Relaxed surfaces of MgNi2O4 (Imma)

Miller indices refer to the conventional cell with roughly a = 5.7 Å, b = 8.2 Å, c = 5.9 Å. A slab's termination, or an adsorbate's site, needn't be the most stable one. Unless it was free, the lattice is the bulk crystal's, which may come from another functional.

A (101) slab (4 Mg, 8 Ni and 16 O atoms), relaxed in r2SCAN+U with the first 7 atoms held:
28
Lattice="5.8167 0 0 0.0001 5.8167 0 0 0 20.836" pbc="T T F"
O 4.66 1.745 5.838
Mg 0.004 0.123 6.149
O 1.392 1.669 6.149
Mg 3.039 2.909 6.15
O 4.582 4.296 6.149
Ni 0.076 2.978 6.209
O 1.418 4.323 6.279
O 0.192 3.1 8.034
Ni 1.507 1.497 8.169
O 2.827 3.086 8.188
Ni 1.513 4.421 8.173
Ni 4.404 4.418 8.17
O 0.178 5.735 8.188
O 2.827 5.737 8.353
O 1.582 4.489 10.055
O 1.589 1.327 10.232
Mg 2.895 2.929 10.246
O 4.234 4.497 10.232
Mg 0.02 5.803 10.248
Ni 2.904 5.813 10.238
O 4.225 1.318 10.353
O 2.997 0.088 12.117
Ni 4.336 1.431 12.181
O 5.637 0.128 12.277
Ni 1.382 1.505 12.266
O 3.034 2.735 12.272
Ni 4.408 4.294 12.269
O 5.579 2.678 12.468

A (101) slab with H added as an adsorbate (1 H, 4 Mg, 8 Ni and 16 O atoms, net moment 1 μB), relaxed in r2SCAN+U with the first 7 atoms held:
29
Lattice="5.8167 0 0 0.0001 5.8167 0 0 0 20.836" pbc="T T F"
O 4.66 1.745 5.838
Mg 0.004 0.123 6.149
O 1.392 1.669 6.149
Mg 3.039 2.909 6.15
O 4.582 4.296 6.149
Ni 0.076 2.978 6.209
O 1.418 4.323 6.279
O 0.189 3.093 8.03
Ni 1.514 1.493 8.166
O 2.821 3.089 8.186
Ni 1.51 4.42 8.179
Ni 4.404 4.414 8.166
O 0.181 5.733 8.183
O 2.827 5.733 8.372
O 1.559 4.477 10.068
Mg 5.797 0.053 10.202
Mg 2.91 2.907 10.209
O 4.244 4.484 10.246
O 1.596 1.319 10.262
O 4.197 1.332 10.342
Ni 2.911 5.805 10.261
O 3.004 0.036 12.156
Ni 4.64 4.219 12.195
O 5.681 0.062 12.325
Ni 1.368 1.355 12.274
Ni 4.361 1.353 12.329
O 2.937 2.78 12.345
O 5.66 2.613 12.594
H 2.565 3.377 13.006

A (101) slab with H added as an adsorbate (1 H, 4 Mg, 8 Ni and 16 O atoms, net moment 3 μB), relaxed in r2SCAN+U with the first 7 atoms held:
29
Lattice="5.8167 0 0 0.0001 5.8167 0 0 0 20.836" pbc="T T F"
O 4.66 1.745 5.838
Mg 0.004 0.123 6.149
O 1.392 1.669 6.149
Mg 3.039 2.909 6.15
O 4.582 4.296 6.149
Ni 0.076 2.978 6.209
O 1.418 4.323 6.279
O 0.189 3.096 8.029
Ni 1.509 1.494 8.169
O 2.821 3.09 8.185
Ni 1.511 4.421 8.177
Ni 4.404 4.416 8.169
O 0.18 5.731 8.187
O 2.827 5.736 8.372
O 1.565 4.476 10.058
Mg 5.809 0.021 10.223
Mg 2.907 2.906 10.213
O 1.591 1.32 10.264
O 4.202 1.333 10.33
O 4.236 4.486 10.256
Ni 2.905 5.807 10.258
O 2.972 0.026 12.159
Ni 4.502 4.299 12.248
O 5.75 0.002 12.321
Ni 1.385 1.342 12.288
Ni 4.402 1.374 12.274
O 2.825 2.933 12.343
O 5.662 2.686 12.534
H 2.218 3.615 12.669

A (101) slab with H added as an adsorbate (1 H, 4 Mg, 8 Ni and 16 O atoms, net moment 1 μB), relaxed in r2SCAN+U with the first 7 atoms held:
29
Lattice="5.8167 0 0 0.0001 5.8167 0 0 0 20.836" pbc="T T F"
O 5.576 2.669 5.838
O 5.634 0.121 6.046
O 3.028 2.728 6.05
Ni 4.33 1.423 6.119
Ni 1.376 1.5 6.059
Ni 4.408 4.286 6.056
O 2.989 0.082 6.209
O 4.228 1.32 7.951
O 1.591 1.327 8.089
Mg 2.891 2.932 8.075
O 4.234 4.495 8.09
Mg 0.019 5.803 8.07
Ni 2.908 5.814 8.091
O 1.585 4.495 8.284
O 2.845 5.756 9.981
Ni 1.505 1.509 10.12
Ni 4.433 4.37 10.126
O 0.172 5.754 10.133
O 2.813 3.096 10.159
Ni 1.501 4.429 10.17
O 0.217 3.089 10.259
Mg 5.59 0.194 12.08
O 1.398 4.399 12.091
Mg 3.06 3.044 12.161
O 4.535 4.362 12.205
O 1.48 1.637 12.261
Ni 0.041 3.071 12.262
O 4.579 1.809 12.58
H 1.908 0.987 12.838

A (101) slab with H added as an adsorbate (1 H, 4 Mg, 8 Ni and 16 O atoms, net moment 3 μB), relaxed in r2SCAN+U with the first 7 atoms held:
29
Lattice="5.8167 0 0 0.0001 5.8167 0 0 0 20.836" pbc="T T F"
O 5.576 2.669 5.838
O 5.634 0.121 6.046
O 3.028 2.728 6.05
Ni 4.33 1.423 6.119
Ni 1.376 1.5 6.059
Ni 4.408 4.286 6.056
O 2.989 0.082 6.209
O 4.226 1.316 7.952
O 1.588 1.326 8.087
Mg 2.896 2.925 8.079
O 4.233 4.495 8.085
Mg 0.02 5.803 8.079
Ni 2.904 5.812 8.085
O 1.584 4.489 8.288
O 2.844 5.748 9.971
Ni 1.516 1.497 10.137
Ni 4.411 4.412 10.123
O 0.212 3.083 10.232
O 2.828 3.084 10.16
Ni 1.515 4.412 10.17
O 0.187 5.737 10.154
Ni 5.753 3.122 12.144
O 1.429 4.336 12.109
Mg 5.738 0.169 12.166
O 1.679 1.41 12.235
Mg 3.033 2.999 12.206
O 4.448 4.458 12.178
H 2.29 0.672 12.397
O 4.679 1.778 12.635

A (101) slab with H added as an adsorbate (1 H, 4 Mg, 8 Ni and 16 O atoms, net moment 1 μB), relaxed in r2SCAN+U with the first 7 atoms held:
29
Lattice="5.8167 0 0 0.0001 5.8167 0 0 0 20.836" pbc="T T F"
O 4.66 1.745 5.838
Mg 0.004 0.123 6.149
O 1.392 1.669 6.149
Mg 3.039 2.909 6.15
O 4.582 4.296 6.149
Ni 0.076 2.978 6.209
O 1.418 4.323 6.279
O 0.192 3.093 8.026
Ni 1.512 1.496 8.171
O 2.826 3.085 8.187
Ni 1.51 4.411 8.177
Ni 4.413 4.41 8.171
O 0.185 5.728 8.187
O 2.832 5.731 8.383
O 1.554 4.455 10.058
Mg 5.804 0.041 10.24
O 1.59 1.324 10.235
Mg 2.953 2.889 10.242
O 4.239 4.49 10.238
Ni 2.879 5.781 10.231
O 4.184 1.269 10.352
O 2.879 5.798 12.156
O 5.719 0.169 12.304
Ni 4.422 1.502 12.282
Ni 1.407 1.629 12.266
O 3.089 2.797 12.308
Ni 4.572 4.297 12.258
H 2.281 5.127 12.53
O 5.695 2.768 12.622

A (101) slab with H added as an adsorbate (1 H, 4 Mg, 8 Ni and 16 O atoms, net moment 1 μB), relaxed in r2SCAN+U with the first 7 atoms held:
29
Lattice="5.8167 0 0 0.0001 5.8167 0 0 0 20.836" pbc="T T F"
O 5.576 2.669 5.838
O 5.634 0.121 6.046
O 3.028 2.728 6.05
Ni 4.33 1.423 6.119
Ni 1.376 1.5 6.059
Ni 4.408 4.286 6.056
O 2.989 0.082 6.209
O 4.228 1.318 7.953
Ni 2.911 0.002 8.085
O 1.59 1.325 8.088
Mg 2.899 2.92 8.081
O 4.234 4.497 8.088
Mg 0.013 5.807 8.08
O 1.585 4.493 8.289
O 2.86 5.766 9.967
O 2.824 3.085 10.14
Ni 1.537 4.445 10.137
Ni 4.428 4.371 10.15
O 0.179 5.733 10.14
Ni 1.464 1.517 10.153
O 0.233 3.142 10.266
O 1.557 4.466 12.091
Mg 5.675 0.107 12.162
O 1.33 1.607 12.205
Mg 3.023 2.763 12.16
Ni 5.795 2.881 12.192
O 4.519 4.233 12.203
H 2.218 5.115 12.387
O 4.546 1.632 12.614

A (101) slab with H added as an adsorbate (1 H, 4 Mg, 8 Ni and 16 O atoms, net moment 3 μB), relaxed in r2SCAN+U with the first 7 atoms held:
29
Lattice="5.8167 0 0 0.0001 5.8167 0 0 0 20.836" pbc="T T F"
O 5.576 2.669 5.838
O 5.634 0.121 6.046
O 3.028 2.728 6.05
Ni 4.33 1.423 6.119
Ni 1.376 1.5 6.059
Ni 4.408 4.286 6.056
O 2.989 0.082 6.209
O 4.225 1.314 7.956
O 1.587 1.323 8.092
Mg 2.899 2.919 8.081
O 4.231 4.494 8.092
Mg 0.012 5.806 8.08
Ni 2.908 5.815 8.082
O 1.579 4.486 8.283
O 2.852 5.759 9.961
O 2.821 3.089 10.148
Ni 1.534 4.442 10.138
O 0.184 5.731 10.148
Ni 1.471 1.517 10.152
O 0.214 3.125 10.222
Ni 4.429 4.377 10.151
Ni 5.663 2.756 12.115
O 1.643 4.555 12.082
Mg 5.715 0.045 12.183
O 1.332 1.633 12.235
Mg 2.954 2.805 12.183
O 4.537 4.242 12.236
H 2.33 5.232 12.224
O 4.413 1.503 12.493

A (101) slab with H added as an adsorbate (1 H, 4 Mg, 8 Ni and 16 O atoms, net moment 1 μB), relaxed in r2SCAN+U with the first 7 atoms held:
29
Lattice="5.8167 0 0 0.0001 5.8167 0 0 0 20.836" pbc="T T F"
O 5.576 2.669 5.838
O 5.634 0.121 6.046
O 3.028 2.728 6.05
Ni 4.33 1.423 6.119
Ni 1.376 1.5 6.059
Ni 4.408 4.286 6.056
O 2.989 0.082 6.209
O 4.228 1.319 7.954
O 1.589 1.324 8.09
Mg 2.896 2.924 8.071
O 4.233 4.496 8.091
Mg 0.016 5.804 8.07
Ni 2.907 5.815 8.088
O 1.586 4.494 8.27
O 2.836 5.745 9.978
Ni 1.482 1.511 10.147
O 2.824 3.081 10.131
Ni 1.504 4.412 10.137
Ni 4.422 4.388 10.142
O 0.174 5.735 10.132
O 0.187 3.098 10.2
Mg 0.068 0.071 12.125
Mg 2.986 2.977 12.124
O 1.434 4.339 12.057
O 1.39 1.672 12.24
Ni 0.105 3.007 12.202
O 4.586 4.293 12.243
O 4.573 1.659 12.655
H 4.517 1.603 13.616

A (101) slab with H added as an adsorbate (1 H, 4 Mg, 8 Ni and 16 O atoms, net moment 1 μB), relaxed in r2SCAN+U with the first 7 atoms held:
29
Lattice="5.8167 0 0 0.0001 5.8167 0 0 0 20.836" pbc="T T F"
O 4.66 1.745 5.838
Mg 0.004 0.123 6.149
O 1.392 1.669 6.149
Mg 3.039 2.909 6.15
O 4.582 4.296 6.149
Ni 0.076 2.978 6.209
O 1.418 4.323 6.279
O 0.19 3.099 8.034
Ni 1.506 1.499 8.166
O 2.824 3.089 8.187
Ni 1.511 4.42 8.178
Ni 4.404 4.417 8.167
O 0.181 5.733 8.186
O 2.824 5.735 8.361
O 1.574 4.483 10.064
Ni 2.91 0.003 10.231
Mg 5.809 0.018 10.233
O 1.585 1.331 10.245
Mg 2.924 2.902 10.234
O 4.237 4.494 10.245
O 4.226 1.32 10.288
O 2.978 0.072 12.121
O 5.639 0.125 12.329
Ni 1.436 1.418 12.255
Ni 4.322 1.414 12.273
O 3.035 2.732 12.329
Ni 4.327 4.343 12.254
O 5.675 2.762 12.676
H 5.779 2.871 13.63
